Relaxed surfaces of Zn24Be3S26 (Cm)

Miller indices refer to the conventional cell with roughly a = 19.4 Å, b = 11.2 Å, c = 11.2 Å, beta = 125.3°. A slab's termination, or an adsorbate's site, needn't be the most stable one. Unless it was free, the lattice is the bulk crystal's, which may come from another functional.

A (31-1) slab (6 Be, 52 S and 48 Zn atoms), relaxed in r2SCAN with the first 36 atoms held:
106
Lattice="11.3611 0 0 -0.0654 15.9866 0 0 0 24.2075" pbc="T T F"
Zn 1.841 1.249 10.76
Zn 9.414 1.241 10.814
S 11.336 5.253 10.82
Zn 1.917 6.572 10.844
S 11.245 15.827 10.776
Zn 5.626 1.295 10.868
S 3.843 5.371 10.88
S 7.472 5.368 10.918
Zn 9.419 6.574 10.856
S 7.51 10.531 10.945
S 11.274 10.614 10.879
Zn 5.62 11.896 10.882
Zn 9.363 11.93 10.893
Zn 1.796 11.951 10.891
S 3.683 15.928 10.866
S 7.448 15.931 10.879
S 3.676 10.55 10.982
Zn 6.056 7.429 11.587
Be 7.505 9.176 12.62
S 1.857 2.586 12.69
S 9.406 2.583 12.738
Zn 11.314 3.908 12.706
Zn 3.75 3.974 12.666
Zn 7.498 3.951 12.711
S 1.905 8.015 12.741
S 9.302 7.992 12.726
Be 3.288 9.539 12.737
S 5.572 13.251 12.742
S 5.622 2.6 12.765
Zn 11.246 9.262 12.763
S 1.779 13.267 12.784
S 9.356 13.251 12.783
Zn 3.677 14.587 12.757
Zn 7.469 14.578 12.764
Zn 11.239 14.606 12.849
S 7.445 10.396 14.421
S 11.294 5.213 6.88
S 7.522 10.555 6.933
S 11.252 10.562 6.923
S 3.751 5.247 6.951
S 7.47 5.252 6.966
S 3.668 10.552 7
S 3.487 15.93 7.015
S 7.433 15.966 7.01
Zn 1.835 6.285 7.449
Zn 5.461 0.976 7.49
Zn 9.402 6.277 7.468
Zn 1.763 11.633 7.515
Zn 5.606 11.562 7.479
Zn 9.383 11.677 7.549
Zn 5.594 6.341 7.636
Be 8.594 1.316 7.792
Be 1.819 0.605 7.918
S 1.869 2.53 8.823
Zn 0.052 3.958 8.801
S 9.368 2.649 8.937
Zn 3.687 4.045 8.945
Zn 3.72 9.268 8.923
Zn 7.486 9.313 8.877
Zn 11.276 9.331 8.873
Zn 3.678 14.595 8.89
Be 0.52 15.066 8.934
S 5.607 2.67 8.997
Zn 7.436 4.126 8.97
S 1.799 7.968 8.978
S 9.4 7.969 8.979
S 1.745 13.33 9.038
S 5.603 13.272 8.988
S 9.526 13.38 9.002
Zn 7.567 14.541 8.957
S 5.619 7.997 9.161
S 3.665 10.494 14.494
S 3.832 5.353 14.621
S 11.296 5.351 14.558
Zn 5.608 11.84 14.604
Zn 1.852 1.323 14.689
Zn 5.626 1.302 14.738
Zn 9.407 1.305 14.735
S 7.398 5.333 14.654
Zn 1.864 6.671 14.708
Zn 9.355 6.674 14.678
S 11.252 10.577 14.678
Zn 1.78 11.94 14.725
Zn 9.293 11.857 14.678
S 3.672 15.923 14.682
S 7.452 15.921 14.689
S 11.246 15.941 14.731
Be 5.615 6.259 15.08
Zn 3.674 8.781 15.993
Zn 7.506 8.776 15.987
Zn 3.743 3.618 16.114
Zn 7.508 3.602 16.147
Zn 11.304 3.668 16.085
Zn 3.684 14.168 16.122
Zn 7.442 14.155 16.118
Zn 11.265 8.877 16.173
Zn 11.227 14.157 16.16
S 5.587 7.691 16.488
S 1.831 2.591 16.64
S 5.561 13.013 16.601
S 5.617 2.539 16.709
S 9.425 2.587 16.672
S 1.805 7.807 16.728
S 9.374 7.791 16.716
S 1.788 13.109 16.711
S 9.323 13.06 16.667

A (111) slab (6 Be, 52 S and 48 Zn atoms), relaxed in r2SCAN with the first 36 atoms held:
106
Lattice="11.3014 0 0 0.1854 15.9857 0 0 0 23.9691" pbc="T T F"
Be 5.777 9.59 9.724
Zn 7.629 6.607 11.117
S 5.749 8.072 11.113
Be 0.139 1.239 11.189
Zn 3.818 1.324 11.219
Zn 7.651 1.284 11.214
S 9.654 2.48 11.236
S 1.83 2.575 11.187
S 5.737 2.643 11.184
Zn 11.36 6.642 11.203
Zn 3.851 6.674 11.158
S 1.959 7.974 11.227
S 9.494 7.991 11.208
Zn 0.173 12.001 11.217
Zn 3.829 12.038 11.246
Zn 7.644 11.987 11.215
S 5.766 13.325 11.218
S 1.982 13.397 11.247
S 9.536 13.371 11.319
Zn 1.33 15.472 12.65
S 3.645 0.003 13.083
Zn 1.9 3.946 13.072
Zn 9.523 3.91 13.075
Zn 5.726 3.973 13.082
S 3.826 5.32 13.093
S 7.629 5.296 13.064
S 11.357 5.324 13.106
Zn 1.976 9.332 13.109
Zn 5.731 9.328 13.129
Zn 9.518 9.316 13.099
S 3.856 10.669 13.121
S 7.631 10.658 13.104
S 11.396 10.659 13.098
Be 9.171 14.35 13.097
Zn 5.707 14.672 13.112
S 7.795 15.869 13.112
S 1.902 2.74 7.241
S 5.669 2.741 7.227
S 9.477 8.012 7.221
S 9.447 2.727 7.252
S 2.062 13.338 7.277
S 5.827 13.378 7.254
S 2.274 7.884 7.381
S 9.588 13.354 7.406
Zn 0.113 7.074 7.723
Zn 0.026 1.668 7.837
Zn 3.788 1.666 7.789
Zn 7.553 1.671 7.786
Zn 3.962 12.294 7.845
Zn 6.301 6.981 7.897
Zn 0.19 12.255 7.865
Zn 7.672 12.284 7.877
Be 3.891 6.856 7.985
Zn 9.526 9.132 9.136
Zn 1.881 3.931 9.228
Zn 5.75 3.934 9.216
Zn 9.48 3.951 9.219
S 7.576 5.337 9.217
Zn 2.062 9.227 9.247
Zn 2.051 14.577 9.24
Zn 5.814 14.61 9.22
S 3.816 5.291 9.286
S 11.353 5.332 9.291
S 7.559 10.527 9.348
Zn 9.625 14.67 9.305
S 3.943 15.962 9.3
S 7.709 15.961 9.304
S 0.029 0.048 9.436
S 0.139 10.565 9.356
S 4.019 10.566 9.358
S 1.975 13.37 14.834
S 9.51 13.356 14.855
Zn 3.756 1.241 15.038
S 1.806 2.598 15.013
S 5.695 2.58 14.955
S 9.554 2.558 15.006
S 1.949 7.97 15.011
S 9.494 7.96 14.997
Zn 0.163 11.997 15.042
S 5.745 13.345 15.018
Zn 7.588 1.228 15.091
Zn 3.842 6.634 15.082
Zn 7.603 6.615 15.051
Zn 11.373 6.607 15.091
S 5.729 8.036 15.065
Zn 3.816 12.015 15.085
Zn 7.587 11.954 15.068
Be 0.038 1.648 15.451
Zn 2.1 15.006 16.32
Zn 9.576 15.086 16.337
Be 5.725 9.649 16.364
Zn 1.937 4.332 16.499
Zn 5.71 4.272 16.462
Zn 9.48 4.315 16.483
Zn 1.998 9.703 16.496
Zn 9.462 9.68 16.484
Zn 5.802 15.026 16.536
S 0.009 0.182 16.805
S 4.021 10.608 16.933
S 7.446 10.604 16.932
S 3.841 5.368 17.029
S 7.585 5.367 17.01
S 11.367 10.769 17.013
S 3.726 0.117 17.067
S 7.533 0.082 17.095
S 11.352 5.392 17.072
